Relaxed surfaces of Ti3NbN4 (Pm-3m)

Miller indices refer to the conventional cell with roughly a = 4.3 Å. A slab's termination, or an adsorbate's site, needn't be the most stable one. Unless it was free, the lattice is the bulk crystal's, which may come from another functional.

A (100) slab with OH added as an adsorbate (HN16Nb4OTi12), relaxed in RPBE with the first 16 atoms held:
34
Lattice="4.3236 4.3236 0 -4.3236 4.3236 0 0 0 21.2654" pbc="T T F"
N 0 0 6.045
N 0 4.324 6.045
N -2.162 2.162 6.125
N 2.162 2.162 6.125
Ti 0 2.162 6.266
Ti -2.162 4.324 6.266
Ti 2.162 4.324 6.266
Ti 0 6.485 6.266
Nb 0 0 8.302
Ti -2.162 2.162 8.302
N 0 2.162 8.302
Ti 2.162 2.162 8.302
N -2.162 4.324 8.302
Nb 0 4.324 8.302
N 2.162 4.324 8.302
N 0 6.485 8.302
N 0.001 0 10.469
N -2.161 2.162 10.475
Ti 0 2.188 10.466
Ti -2.115 4.324 10.507
N 0.001 4.324 10.509
Ti 2.118 4.324 10.493
N -2.161 6.485 10.475
Ti 0 6.459 10.466
Nb 0 0 12.493
Ti 2.161 2.169 12.49
Ti 2.161 6.479 12.49
N 0 2.153 12.655
N -2.177 4.324 12.718
N 2.175 4.324 12.697
N 0 6.494 12.655
Nb -0.005 4.324 12.795
O 0.062 4.324 14.788
H -0.755 4.324 15.308

A (100) slab with OH added as an adsorbate (HN16Nb4OTi12), relaxed in RPBE with the first 16 atoms held:
34
Lattice="4.3236 4.3236 0 -4.3236 4.3236 0 0 0 21.2654" pbc="T T F"
N 0 2.162 6.058
N -2.162 4.324 6.058
N 2.162 4.324 6.058
N 0 6.485 6.058
Nb 0 0 6.255
Ti -2.162 2.162 6.29
Ti 2.162 2.162 6.29
Nb 0 4.324 6.255
N 0 0 8.302
N -2.162 2.162 8.302
Ti 0 2.162 8.302
N 2.162 2.162 8.302
Ti -2.162 4.324 8.302
N 0 4.324 8.302
Ti 2.162 4.324 8.302
Ti 0 6.485 8.302
Ti -2.16 2.188 10.442
Ti -2.16 6.459 10.442
N 0.004 2.16 10.473
N -2.163 4.324 10.506
Nb -0.021 4.324 10.513
N 2.161 4.324 10.468
N 0.004 6.487 10.473
Nb -4.308 4.324 10.595
Ti 0.002 2.158 12.52
Ti 2.199 4.324 12.503
Ti 0.002 6.489 12.52
N 2.163 2.174 12.612
N 2.163 6.473 12.612
N 0.018 4.324 12.678
N -4.321 4.324 12.806
Ti -2.201 4.324 12.909
O -2.08 4.324 14.783
H -2.885 4.324 15.322
